Relaxed crystal structures

CaPtCd (P-62m), relaxed in r2SCAN:
{"group": "P-62m", "cell": {"a": 7.434, "c": 4.144}, "sites": [["Ca", "3f", 0.4085, 0, 0], ["Pt", "1a", 0, 0, 0], ["Pt", "2d", "1/3", "2/3", 0.5], ["Cd", "3g", 0.7474, 0, 0.5]]}

SrPtCd (P-62m), relaxed in r2SCAN:
{"group": "P-62m", "cell": {"a": 7.622, "c": 4.332}, "sites": [["Sr", "3f", 0.4115, 0, 0], ["Pt", "1a", 0, 0, 0], ["Pt", "2d", "1/3", "2/3", 0.5], ["Cd", "3g", 0.7554, 0, 0.5]]}

SrPtCd (P-62m), relaxed in LDA:
{"group": "P-62m", "cell": {"a": 7.416, "c": 4.258}, "sites": [["Sr", "3f", 0.4124, 0, 0], ["Pt", "1a", 0, 0, 0], ["Pt", "2d", "1/3", "2/3", 0.5], ["Cd", "3g", 0.7555, 0, 0.5]]}

YbPdCd (P-62m), relaxed in r2SCAN:
{"group": "P-62m", "cell": {"a": 7.496, "c": 3.993}, "sites": [["Yb", "3f", 0.406, 0, 0], ["Pd", "1a", 0, 0, 0], ["Pd", "2d", "1/3", "2/3", 0.5], ["Cd", "3g", 0.744, 0, 0.5]]}

Ca3PdPt2Cd3 (P-62m), relaxed in r2SCAN:
{"group": "P-62m", "cell": {"a": 7.44, "c": 4.133}, "sites": [["Ca", "3f", 0.4125, 0, 0], ["Pd", "1a", 0, 0, 0], ["Pt", "2d", "1/3", "2/3", 0.5], ["Cd", "3g", 0.7495, 0, 0.5]]}

Ca3IrPt2Cd3 (P-62m), relaxed in r2SCAN:
{"group": "P-62m", "cell": {"a": 7.376, "c": 4.169}, "sites": [["Ca", "3f", 0.4082, 0, 0], ["Ir", "1a", 0, 0, 0], ["Pt", "2d", "1/3", "2/3", 0.5], ["Cd", "3g", 0.7526, 0, 0.5]]}

Ca3RhPt2Cd3 (P-62m), relaxed in r2SCAN:
{"group": "P-62m", "cell": {"a": 7.398, "c": 4.125}, "sites": [["Ca", "3f", 0.4094, 0, 0], ["Rh", "1a", 0, 0, 0], ["Pt", "2d", "1/3", "2/3", 0.5], ["Cd", "3g", 0.7529, 0, 0.5]]}

Ca3Rh2Cd4 (P-62m), relaxed in r2SCAN:
{"group": "P-62m", "cell": {"a": 7.413, "c": 4.298}, "sites": [["Ca", "3f", 0.4268, 0, 0], ["Cd", "1a", 0, 0, 0], ["Rh", "2d", "1/3", "2/3", 0.5], ["Cd", "3g", 0.737, 0, 0.5]]}

Ca3NiPt2Cd3 (P-62m), relaxed in r2SCAN:
{"group": "P-62m", "cell": {"a": 7.45, "c": 3.988}, "sites": [["Ca", "3f", 0.4118, 0, 0], ["Ni", "1a", 0, 0, 0], ["Pt", "2d", "1/3", "2/3", 0.5], ["Cd", "3g", 0.7577, 0, 0.5]]}
